Relaxed structures from a DFT study of the aqueous equilibrium [Fe(H2O)6]³⁺ + C3H6NO3⁻ ⇌ [Fe(C3H6NO3)(H2O)4]²⁺ + 2 H2O; ligand, in any protonation state: L-serinate

They can include metastable forms and fragments. Learned potentials proposed many of the starting structures.

A dissolved species (3 C, 1 Fe, 14 H, 1 N and 7 O atoms, charge +2, sextet), relaxed in B3LYP-D4 in a continuum of water:
26
pbc="F F F"
Fe -0.04 1.147 -0.322
N 0.215 -3.393 0.888
C 0.244 -1.919 0.687
C 0.94 -1.589 -0.648
O 1.103 -0.212 -0.801
C -1.181 -1.364 0.791
O -1.316 -0.108 0.532
O -2.108 -2.101 1.126
H 1.168 -3.781 0.935
H -0.283 -3.874 0.125
H 0.835 -1.491 1.511
H 0.342 -2.001 -1.484
H 1.926 -2.087 -0.66
O 1.081 2.597 -1.385
O -1.263 1.115 -2.068
O -1.277 2.802 0.286
O 0.976 1.604 1.472
H -0.269 -3.638 1.764
H 1.053 3.505 -1.039
H 2.02 2.391 -1.532
H -2.198 0.899 -1.911
H -1.262 1.926 -2.605
H -1.459 2.889 1.237
H -2.141 2.86 -0.155
H 1.894 1.286 1.506
H 1.004 2.536 1.751

A dissolved species (3 C, 1 Fe, 16 H, 1 N and 8 O atoms, charge +2, sextet), relaxed in B3LYP-D4 in a continuum of water:
29
pbc="F F F"
Fe 1.112 0.89 -1.314
N -2.287 -1.398 0.659
C -1.742 -0.366 1.589
C -0.755 -1.004 2.563
O 0.338 -1.556 1.828
C -1.06 0.751 0.793
O -0.667 0.437 -0.38
O -0.866 1.84 1.356
H -1.543 -1.796 0.068
H -2.729 -2.168 1.18
H -2.581 0.048 2.161
H -0.413 -0.227 3.265
H -1.267 -1.795 3.132
O -0.123 1.542 -2.897
O 1.002 -1.041 -2.224
O 2.003 -0.031 0.334
O 0.954 2.732 -0.343
O 2.692 1.369 -2.131
H -2.999 -1.002 0.029
H 0.827 -2.17 2.398
H -1.029 1.191 -2.915
H 0.227 1.449 -3.798
H 1.241 -1.773 -1.63
H 0.125 -1.268 -2.58
H 2.863 -0.459 0.2
H 1.449 -0.629 0.905
H 1.774 3.086 0.04
H 0.295 2.624 0.402
H 3.158 0.725 -2.689

A dissolved species (3 C, 1 Fe, 16 H, 1 N and 8 O atoms, charge +2, sextet), relaxed in B3LYP-D4 in a continuum of water:
29
pbc="F F F"
Fe -1.093 0.596 0.408
N 1.766 -1.921 -1.726
C 2.244 -0.671 -1.064
C 1.349 0.509 -1.463
O 0.054 0.348 -0.965
C 2.256 -0.858 0.466
O 2.68 0.12 1.133
O 1.771 -1.922 0.928
H 1.8 -1.836 -2.751
H 2.339 -2.731 -1.457
H 3.266 -0.48 -1.422
H 1.315 0.584 -2.564
H 1.808 1.43 -1.069
O -0.854 -1.289 1.329
O -2.778 -0.064 -0.628
O -1.683 2.587 -0.066
O -2.402 0.948 2.076
O 0.356 1.401 1.676
H 0.796 -2.137 -1.455
H 0.065 -1.651 1.22
H -1.46 -1.976 1.006
H -3.539 -0.375 -0.108
H -2.637 -0.716 -1.335
H -1.016 3.257 0.166
H -1.888 2.736 -1.005
H -2.75 0.163 2.53
H -3.162 1.534 1.923
H 0.131 1.401 2.621
H 1.267 1.012 1.592

A dissolved species (3 C, 1 Fe, 14 H, 1 N and 7 O atoms, charge +2, sextet), relaxed in B3LYP-D4 in a continuum of water:
26
pbc="F F F"
Fe 0.699 -0.666 0.339
N -1.891 1.247 -1.241
C -1.205 1.964 -0.116
C -1.404 1.203 1.2
O -0.813 -0.067 1.191
C 0.286 2.162 -0.461
O 1.007 1.09 -0.53
O 0.726 3.294 -0.645
H -1.475 0.312 -1.429
H -2.888 1.108 -1.023
H -1.677 2.949 -0.031
H -0.974 1.822 2.009
H -2.487 1.105 1.393
O 0.518 -2.666 0.993
O -0.396 -1.26 -1.437
O 2.488 -1.31 -0.647
O 1.982 -0.252 1.956
H -1.845 1.791 -2.114
H 0.753 -3.367 0.36
H -0.349 -2.913 1.357
H -0.925 -2.071 -1.342
H 0.145 -1.383 -2.236
H 2.521 -2.235 -0.941
H 2.768 -0.776 -1.41
H 1.603 -0.363 2.844
H 2.835 -0.72 1.962

A dissolved species (3 C, 1 Fe, 16 H, 1 N and 8 O atoms, charge +2, sextet), relaxed in B3LYP-D4 in a continuum of water:
29
pbc="F F F"
Fe 0.378 -0.314 -1.867
N -0.922 1.703 1.992
C 0.257 0.821 2.235
C -0.2 -0.522 2.799
O -1.038 -1.166 1.838
C 1.035 0.612 0.933
O 2.208 0.214 1.003
O 0.369 0.79 -0.143
H -1.558 1.29 1.294
H -0.638 2.627 1.64
H 0.899 1.316 2.975
H 0.693 -1.126 3.02
H -0.756 -0.353 3.734
O -1.654 0.311 -1.982
O 0.319 -1.262 -3.438
O 2.396 -0.7 -1.479
O 0.957 1.498 -2.802
O -0.192 -1.929 -0.64
H -1.455 1.853 2.86
H -1.54 -1.872 2.274
H 2.567 -0.415 -0.535
H -2.075 0.464 -1.118
H -2.25 -0.284 -2.468
H -0.508 -1.612 -3.807
H 2.663 -1.632 -1.549
H 0.615 1.649 -3.699
H 0.776 2.31 -2.299
H -0.81 -2.563 -1.037
H -0.537 -1.709 0.267

A dissolved species (3 C, 1 Fe, 14 H, 1 N and 7 O atoms, charge +2, sextet), relaxed in B3LYP-D4 in a continuum of water:
26
pbc="F F F"
Fe -0.681 -0.646 -1.01
N 1.956 1.514 0.569
C 1.78 0.209 1.283
C 0.414 0.134 1.949
O -0.62 0.27 0.966
C 2.039 -0.958 0.307
O 1.177 -1.121 -0.642
O 3.025 -1.672 0.464
H 1.302 1.611 -0.236
H 2.915 1.614 0.207
H 2.541 0.169 2.07
H 0.317 0.948 2.683
H 0.33 -0.833 2.469
O -2.661 0.12 -1.033
O -0.027 1.33 -1.601
O -0.787 -1.367 -2.697
O -1.459 -2.308 0.013
H 1.789 2.305 1.208
H -1.468 0.472 1.394
H -2.788 1.023 -1.37
H -3.18 0.064 -0.212
H -0.679 2.049 -1.529
H 0.324 1.375 -2.507
H -1.622 -1.31 -3.188
H -1.822 -2.144 0.9
H -2.116 -2.847 -0.459

A dissolved species (3 C, 1 Fe, 16 H, 1 N and 8 O atoms, charge +2, sextet), relaxed in B3LYP-D4 in a continuum of water:
29
pbc="F F F"
Fe 0.008 -0.532 1.8
N -1.781 0.1 -2.275
C -0.375 -0.379 -2.41
C 0.553 0.796 -2.711
O 0.527 1.694 -1.601
C 0.071 -1.086 -1.128
O -0.615 -0.808 -0.08
O 1.081 -1.799 -1.163
H -2.09 0.574 -3.136
H -2.433 -0.677 -2.099
H -0.338 -1.085 -3.25
H 0.21 1.305 -3.625
H 1.567 0.401 -2.882
O -1.246 1.153 2.084
O 1.331 0.933 0.913
O -1.168 -1.661 2.661
O 1.59 -1.886 1.457
O 1.02 -0.059 3.597
H -1.877 0.765 -1.494
H 0.917 2.542 -1.865
H -2.193 0.96 2.187
H -1.178 1.861 1.422
H 1.542 1.702 1.466
H 1.076 1.285 0.023
H -1.866 -2.094 2.144
H 1.573 -2.051 0.474
H 1.453 -2.749 1.882
H 1.978 0.093 3.525
H 0.663 0.703 4.085

A dissolved species (3 C, 1 Fe, 14 H, 1 N and 7 O atoms, charge +2, sextet), relaxed in B3LYP-D4 in a continuum of water:
26
pbc="F F F"
Fe -0.955 0.649 0.725
N 1.979 -0.779 -1.281
C 0.631 -0.903 -1.922
C -0.277 -1.826 -1.118
O -0.497 -1.371 0.227
C 0.048 0.512 -2.146
O -0.529 1.075 -1.137
O 0.154 1.038 -3.251
H 1.916 -0.291 -0.362
H 2.629 -0.246 -1.876
H 0.785 -1.359 -2.907
H -1.254 -1.872 -1.617
H 0.153 -2.836 -1.08
O -2.79 0.562 0.632
O -0.91 2.658 1.341
O -0.979 -0.043 2.715
O 1.25 0.793 1.056
H 2.4 -1.707 -1.127
H 0.105 -1.81 0.851
H -3.22 0.717 -0.225
H -0.193 2.933 1.937
H -1.735 2.995 1.729
H -1.737 -0.607 2.947
H -0.193 -0.487 3.077
H 1.614 1.68 0.89
H 1.604 0.526 1.921

A dissolved species (3 C, 1 Fe, 16 H, 1 N and 8 O atoms, charge +2, sextet), relaxed in B3LYP-D4 in a continuum of water:
29
pbc="F F F"
Fe -0.823 0.913 -1.474
N 2.212 -0.614 1.523
C 1.169 -1.653 1.281
C 0.125 -1.62 2.395
O -0.52 -0.346 2.385
C 0.504 -1.419 -0.079
O 0.603 -0.234 -0.546
O -0.14 -2.348 -0.59
H 2.653 -0.741 2.445
H 2.958 -0.656 0.815
H 1.661 -2.634 1.288
H 0.623 -1.787 3.363
H -0.594 -2.435 2.219
O -1.55 -0.873 -2.283
O -1.944 0.616 0.278
O 0.564 1.024 -3.075
O -2.057 1.998 -2.293
O 0.172 2.522 -0.498
H 1.808 0.333 1.488
H -1.009 -0.228 3.214
H -1.132 -1.615 -1.76
H -2.513 -0.992 -2.234
H -1.462 0.287 1.084
H -2.501 1.36 0.557
H 0.582 1.865 -3.561
H 1.487 0.82 -2.848
H -2.256 2.892 -1.97
H 0.372 3.299 -1.048
H 1.01 2.267 -0.075

A dissolved species (3 C, 1 Fe, 14 H, 1 N and 7 O atoms, charge +2, sextet), relaxed in B3LYP-D4 in a continuum of water:
26
pbc="F F F"
Fe -0.696 0.386 0.652
N 1.813 -1.378 -1.214
C 1.233 -0.198 -1.936
C -0.272 -0.396 -2.153
O -0.993 -0.448 -0.954
C 1.555 1.093 -1.155
O 0.975 1.231 -0.008
O 2.324 1.922 -1.637
H 2.837 -1.304 -1.138
H 1.433 -1.479 -0.249
H 1.729 -0.149 -2.912
H -0.629 0.44 -2.781
H -0.427 -1.331 -2.719
O -2.317 -0.541 1.635
O -1.885 2.065 0.214
O 0.549 -1.229 1.407
O -0.358 1.405 2.505
H 1.608 -2.249 -1.723
H -2.587 -1.409 1.289
H -2.259 -0.641 2.601
H -2.589 1.931 -0.443
H -2.297 2.516 0.971
H 1.145 -0.979 2.134
H 0.066 -2.016 1.714
H 0.493 1.87 2.579
H -0.451 0.886 3.322

A dissolved species (3 C, 1 Fe, 14 H, 1 N and 7 O atoms, charge +2, sextet), relaxed in B3LYP-D4 in a continuum of water:
26
pbc="F F F"
Fe 0.899 -0.048 -0.655
N -1.853 1.645 0.628
C -1.395 0.67 1.667
C -1.616 -0.765 1.214
O -0.875 -1.036 0.013
C 0.075 0.949 2.05
O 0.952 0.77 1.114
O 0.355 1.303 3.189
H -2.828 1.451 0.357
H -1.258 1.618 -0.248
H -2.013 0.829 2.558
H -2.686 -0.927 1.012
H -1.292 -1.44 2.019
O 0.68 -1.364 -2.305
O 2.751 0.605 -1.321
O 2.048 -1.675 0.141
O -0.057 1.36 -1.435
H -1.829 2.607 0.994
H -0.962 -1.972 -0.234
H -0.183 -1.338 -2.754
H 1.348 -1.254 -3.004
H 3.479 -0.037 -1.385
H 2.783 1.157 -2.121
H 1.901 -2.549 -0.258
H 1.97 -1.8 1.102
H -0.393 1.24 -2.338

A dissolved species (3 C, 1 Fe, 16 H, 1 N and 8 O atoms, charge +2, sextet), relaxed in B3LYP-D4 in a continuum of water:
29
pbc="F F F"
Fe -0.013 0.873 -0.354
N -1.209 -0.731 0.553
C -0.501 -1.477 1.604
C 0.062 -2.806 1.114
O 1.08 -2.575 0.134
C 0.604 -0.568 2.152
O 1.21 -0.847 3.184
O 0.845 0.488 1.441
H -1.589 -1.339 -0.177
H -2.002 -0.217 0.946
H -1.184 -1.713 2.434
H 0.486 -3.346 1.974
H -0.757 -3.407 0.684
O -1.996 0.806 -1.407
O 0.647 -0.636 -1.571
O 2.055 1.66 -0.417
O -0.902 2.466 0.642
O 0.193 2.22 -2.073
H 1.406 -3.426 -0.199
H -1.924 0.503 -2.328
H -2.48 1.649 -1.446
H 1.414 -0.429 -2.132
H 0.876 -1.455 -1.034
H 2.569 1.477 -1.221
H 2.541 1.249 0.318
H -0.47 2.759 1.462
H -1.125 3.266 0.136
H 0.776 2.984 -1.929
H -0.61 2.574 -2.487

A dissolved species with 12 outer waters (3 C, 1 Fe, 38 H, 1 N and 19 O atoms, charge +2, sextet), relaxed in B3LYP-D4 in a continuum of water:
62
pbc="F F F"
Fe 0.011 0.24 -0.005
N 0.207 -4.301 1.155
C 0.154 -2.851 0.86
C 0.765 -2.568 -0.528
O 0.998 -1.204 -0.705
C -1.255 -2.286 0.986
O -1.37 -1.038 0.732
O -2.204 -3.014 1.319
H 1.205 -4.534 1.39
H -0.112 -4.879 0.365
H 0.777 -2.357 1.618
H 0.086 -2.957 -1.31
H 1.716 -3.122 -0.602
O 1.313 1.64 -0.751
O -1.188 0.456 -1.705
O -1.151 1.759 0.947
O 1.08 0.203 1.794
H -0.384 -4.539 1.963
H 1.434 2.512 -0.291
H 1.368 1.796 -1.734
H -2.108 0.062 -1.657
H -1.273 1.382 -2.082
H -2.081 1.499 1.206
H -1.218 2.615 0.451
H 1.925 -0.315 1.849
H 1.161 1.038 2.307
O 1.363 1.972 -3.406
H 1.128 1.058 -3.708
H 2.182 2.216 -3.862
O -3.611 -0.636 -1.689
H -4.282 -0.043 -2.06
H -3.956 -0.898 -0.801
O 0.345 -0.524 -3.827
H 0.956 -1.2 -3.498
H -0.24 -0.325 -3.06
O -1.219 2.881 -2.77
H -1.14 3.449 -1.97
H -0.308 2.804 -3.121
O 0.685 2.681 2.83
H 0.488 2.945 3.741
H -0.177 2.484 2.4
O 3.271 -1.41 1.791
H 4.003 -1.146 2.368
H 3.572 -1.206 0.866
O -3.619 1.12 1.734
H -4.282 1.748 1.409
H -3.936 0.233 1.439
O 1.526 3.967 0.586
H 1.381 3.672 1.517
H 2.325 4.517 0.583
O 3.658 -0.859 -0.845
H 3.875 0.075 -0.99
H 2.668 -0.901 -0.906
O -1.029 4.15 -0.339
H -0.105 4.325 -0.043
H -1.559 4.909 -0.051
O 2.877 -4.205 1.913
H 3.048 -3.235 1.857
H 3.547 -4.612 1.343
O -4.379 -1.39 0.853
H -3.681 -2.048 1.098
H -5.232 -1.805 1.048

A dissolved species with 12 outer waters (3 C, 1 Fe, 40 H, 1 N and 20 O atoms, charge +2, sextet), relaxed in B3LYP-D4 in a continuum of water:
65
pbc="F F F"
Fe -0.256 -1.182 0.89
N -1.387 0.539 -3.117
C -0.121 -0.227 -3.24
C 1.109 0.682 -3.304
O 1.377 1.299 -2.045
C 0.031 -1.225 -2.091
O -0.681 -0.99 -1.052
O 0.853 -2.145 -2.203
H -1.531 1.133 -3.965
H -2.205 -0.111 -3.028
H -0.168 -0.786 -4.184
H 0.945 1.449 -4.08
H 1.966 0.062 -3.606
O -1.004 0.712 1.321
O 1.507 0.003 0.397
O -1.838 -2.079 1.358
O 0.898 -2.858 0.396
O 0.562 -1.252 2.813
H -1.385 1.159 -2.287
H 2.354 1.481 -1.981
H -1.804 0.807 1.9
H -1.037 1.366 0.575
H 1.701 0.627 1.139
H 1.393 0.526 -0.432
H -2.055 -2.09 2.307
H 1.014 -2.811 -0.588
H 1.819 -2.903 0.786
H 1.136 -0.469 3.002
H -0.186 -1.239 3.476
O -3.462 -1.329 -2.72
H -3.651 -1.204 -1.759
H -4.307 -1.177 -3.169
O -2.995 0.842 3.133
H -3.898 0.538 2.848
H -3.124 1.687 3.59
O 4.871 0.711 2.601
H 5.401 1.523 2.557
H 5.311 0.16 3.269
O 3.409 -3.026 1.314
H 3.84 -2.221 0.943
H 3.466 -2.92 2.276
O 4.207 -0.578 0.188
H 3.231 -0.452 0.225
H 4.531 -0.12 0.994
O 4.039 1.472 -1.774
H 4.384 2.295 -1.396
H 4.223 0.781 -1.097
O -1.715 2.076 -5.479
H -1.292 2.949 -5.433
H -2.638 2.265 -5.712
O -0.874 2.319 -0.829
H 0.037 2.219 -1.188
H -1.056 3.27 -0.806
O -3.779 -0.786 -0.017
H -3.386 0.099 -0.083
H -3.092 -1.309 0.482
O -5.312 -0.211 2.207
H -6.023 0.411 1.992
H -4.906 -0.453 1.34
O 2.136 0.997 2.801
H 3.121 0.954 2.84
H 1.877 1.817 3.245
O -1.669 -1.271 4.251
H -1.732 -1.343 5.214
H -2.18 -0.464 3.996
